Relaxed structures: P6/mmm YSi2(11-20) on Pmn21 Ag3PSe4(010)

2 cells of YSi2(11-20) on 1 of Ag3PSe4(010), with [1-100] along [001]; the film is strained by +0.3% and −3.2% in the plane and +2.4% along its normal. The learned potential PET-MAD placed the film on the substrate, for up to three pairs of terminations. DFT then relaxed up to 6 Å on each side of the interface, with the rest of the substrate held and the rest of the film rigid, and the same atoms of each slab alone.

The interface (24 Ag, 8 P, 32 Se, 24 Si and 12 Y atoms), relaxed in r2SCAN+rVV10:
100
Lattice="6.8173 0 0 0 7.9721 0 0 0 53.76" pbc="T T F"
Se 3.828 1.784 7.319
Se 3.832 6.195 7.318
Se 0.912 7.962 8.308
P 3.138 0.003 8.463
Ag 6.082 2.116 8.464
Ag 6.08 5.837 8.451
Ag 3.67 3.989 8.823
Se 0.799 3.983 9.351
Se 4.055 0.003 10.522
Ag 6.797 0 10.793
P 6.618 3.987 11.333
Se 4.387 3.985 11.355
Ag 3.01 1.806 12.087
Ag 3.01 6.166 12.087
Se 0.468 2.17 12.414
Se 0.468 5.802 12.414
Se 3.877 1.816 14.623
Se 3.877 6.157 14.623
Ag 6.419 2.18 14.951
Ag 6.419 5.792 14.951
Se 0.975 0 15.699
P 3.195 0 15.743
Ag 3.405 3.986 16.068
Se 0.72 3.986 16.443
Se 4.129 0 17.76
Ag 6.814 0 18.135
Se 4.384 3.986 18.504
P 6.604 3.986 18.461
Ag 3.01 1.806 19.253
Ag 3.01 6.166 19.253
Se 0.468 2.17 19.58
Se 0.468 5.802 19.58
Se 3.877 1.816 21.789
Se 3.877 6.157 21.789
Ag 6.419 2.18 22.117
Ag 6.419 5.792 22.117
Se 0.975 0 22.865
P 3.195 0 22.909
Ag 3.405 3.986 23.234
Se 0.72 3.986 23.609
Se 4.129 0 24.926
Ag 6.814 0 25.301
P 6.604 3.986 25.627
Se 4.384 3.986 25.67
Ag 3.01 1.806 26.419
Ag 3.01 6.166 26.419
Se 0.468 2.17 26.746
Se 0.468 5.802 26.746
Se 3.877 1.816 28.955
Se 3.877 6.157 28.955
Ag 6.419 2.18 29.283
Ag 6.419 5.792 29.283
Se 1.006 0.005 29.886
P 3.219 0.002 30.116
Ag 3.636 3.979 30.44
Se 0.892 3.956 30.539
Ag 6.531 7.581 32.156
Se 3.949 7.866 32.227
P 0.108 3.934 32.603
Se 4.692 4.179 32.847
Se 0.754 1.946 33.397
Se 1.209 5.708 33.398
Ag 3.458 1.968 33.989
Ag 4.55 5.848 35.164
Si 3.352 0.024 35.869
Si 3.352 3.724 36.015
Si 5.723 7.951 36.033
Si 5.726 3.757 36.133
Y 1.112 5.826 36.226
Y 1.077 1.881 36.256
Si 2.308 7.832 38.049
Si 2.295 3.847 38.127
Y 4.538 1.839 38.202
Si 6.791 3.871 38.208
Si 6.781 7.81 38.163
Y 4.52 5.841 38.264
Y 1.102 1.845 40.24
Si 3.354 3.834 40.21
Si 5.623 3.836 40.222
Si 3.338 7.838 40.182
Si 5.626 7.832 40.207
Y 1.096 5.842 40.264
Y 4.498 1.85 42.223
Si 2.236 3.84 42.249
Si 6.759 3.847 42.247
Y 4.498 5.836 42.223
Si 2.236 7.826 42.249
Si 6.759 7.833 42.247
Y 1.089 1.849 44.317
Si 3.319 3.846 44.305
Si 5.675 3.841 44.304
Y 1.089 5.835 44.317
Si 3.319 7.832 44.305
Si 5.675 7.827 44.304
Y 4.496 1.85 46.133
Y 4.496 5.836 46.133
Si 2.277 3.841 46.415
Si 6.716 3.838 46.413
Si 2.277 7.828 46.415
Si 6.716 7.824 46.413

The strained slab of P6/mmm YSi2(11-20) alone (24 Si and 12 Y atoms), relaxed in r2SCAN+rVV10:
36
Lattice="6.8173 0 0 0 7.9721 0 0 0 24" pbc="T T F"
Si 3.348 3.837 6.839
Si 5.71 3.836 6.839
Si 3.348 7.823 6.839
Si 5.71 7.822 6.839
Y 1.12 1.844 7.135
Y 1.12 5.83 7.135
Si 2.285 3.836 8.947
Si 6.772 3.837 8.948
Si 2.285 7.822 8.947
Si 6.772 7.823 8.948
Y 4.528 1.844 8.967
Y 4.528 5.83 8.967
Y 1.118 1.844 11.028
Si 3.392 3.838 10.987
Si 5.661 3.836 10.985
Y 1.118 5.83 11.028
Si 3.392 7.824 10.987
Si 5.661 7.821 10.985
Y 4.526 1.843 12.997
Si 2.264 3.833 13.023
Si 6.787 3.84 13.021
Y 4.526 5.83 12.997
Si 2.264 7.819 13.023
Si 6.787 7.826 13.021
Y 1.117 1.842 15.092
Si 3.347 3.839 15.079
Si 5.703 3.835 15.078
Y 1.117 5.828 15.092
Si 3.347 7.825 15.079
Si 5.703 7.821 15.078
Y 4.524 1.843 16.907
Y 4.524 5.829 16.907
Si 2.306 3.835 17.189
Si 6.744 3.831 17.187
Si 2.306 7.821 17.189
Si 6.744 7.817 17.187
